Relaxed crystal structures

NaLi4CuN2 (P6/mmm), relaxed in r2SCAN:
{"group": "P6/mmm", "cell": {"a": 3.659, "c": 8.266}, "sites": [["Cu", "1a", 0, 0, 0], ["N", "2e", 0, 0, 0.2247], ["Na", "1b", 0, 0, 0.5], ["Li", "4h", "1/3", "2/3", 0.2064]]}

NaLi4CuN2 (Immm), relaxed in r2SCAN:
{"group": "Immm", "cell": {"a": 3.576, "b": 6.186, "c": 8.379}, "sites": [["Cu", "2a", 0, 0, 0], ["Na", "2c", 0.5, 0.5, 0], ["N", "4i", 0, 0, 0.2231], ["Li", "8l", 0, 0.331, 0.2874]]}

NaLi4CuN2 (Imm2), relaxed in r2SCAN:
{"group": "Imm2", "cell": {"a": 6.182, "b": 8.363, "c": 3.571}, "sites": [["Cu", "2a", 0, 0, 0], ["Na", "2b", 0, 0.5, 0.0972], ["N", "4d", 0, 0.2235, 0.0027], ["Li", "8e", 0.3302, 0.2896, 0.0024]]}

Li3Cu3N2 (R32), relaxed in r2SCAN:
{"group": "R32", "cell": {"a": 5.317, "c": 13.207}, "sites": [["N", "6c", 0, 0, 0.252], ["Cu", "9d", 0.5164, 0, 0], ["Li", "9e", 0.4391, 0, 0.5]]}

Na3Cu3N2 (R32), relaxed in r2SCAN:
{"group": "R32", "cell": {"a": 5.637, "c": 14.644}, "sites": [["N", "6c", 0, 0, 0.2709], ["Cu", "9d", 0.5265, 0, 0], ["Na", "9e", 0.3665, 0, 0.5]]}

NaLi2Cu3N2 (C2), relaxed in r2SCAN:
{"group": "C2", "cell": {"a": 9.152, "b": 5.165, "c": 5.309, "beta": 118.61}, "sites": [["Cu", "2a", 0, 0.98, 0], ["Cu", "4c", 0.2325, 0.2438, -0.0333], ["N", "4c", 0.2315, 0.0047, 0.2385], ["Na", "2b", 0, 0.722, 0.5], ["Li", "4c", 0.1758, 0.2841, 0.4239]]}

Na2LiCu3N2 (C2/m), relaxed in r2SCAN:
{"group": "C2/m", "cell": {"a": 9.651, "b": 4.941, "c": 6.363, "beta": 129.57}, "sites": [["Na", "4i", 0.2262, 0, 0.5903], ["Li", "2a", 0, 0, 0], ["Cu", "2d", 0, 0.5, 0.5], ["Cu", "4e", 0.25, 0.25, 0], ["N", "4i", 0.2533, 0, 0.2302]]}

KLi2Cu3N2 (C2), relaxed in r2SCAN:
{"group": "C2", "cell": {"a": 9.854, "b": 5.175, "c": 5.188, "beta": 112.88}, "sites": [["Cu", "2a", 0, 0.98, 0], ["Cu", "4c", 0.2382, 0.2133, -0.0257], ["N", "4c", 0.2048, -0.0308, 0.2167], ["K", "2b", 0, 0.6644, 0.5], ["Li", "4c", 0.1985, 0.247, 0.4533]]}
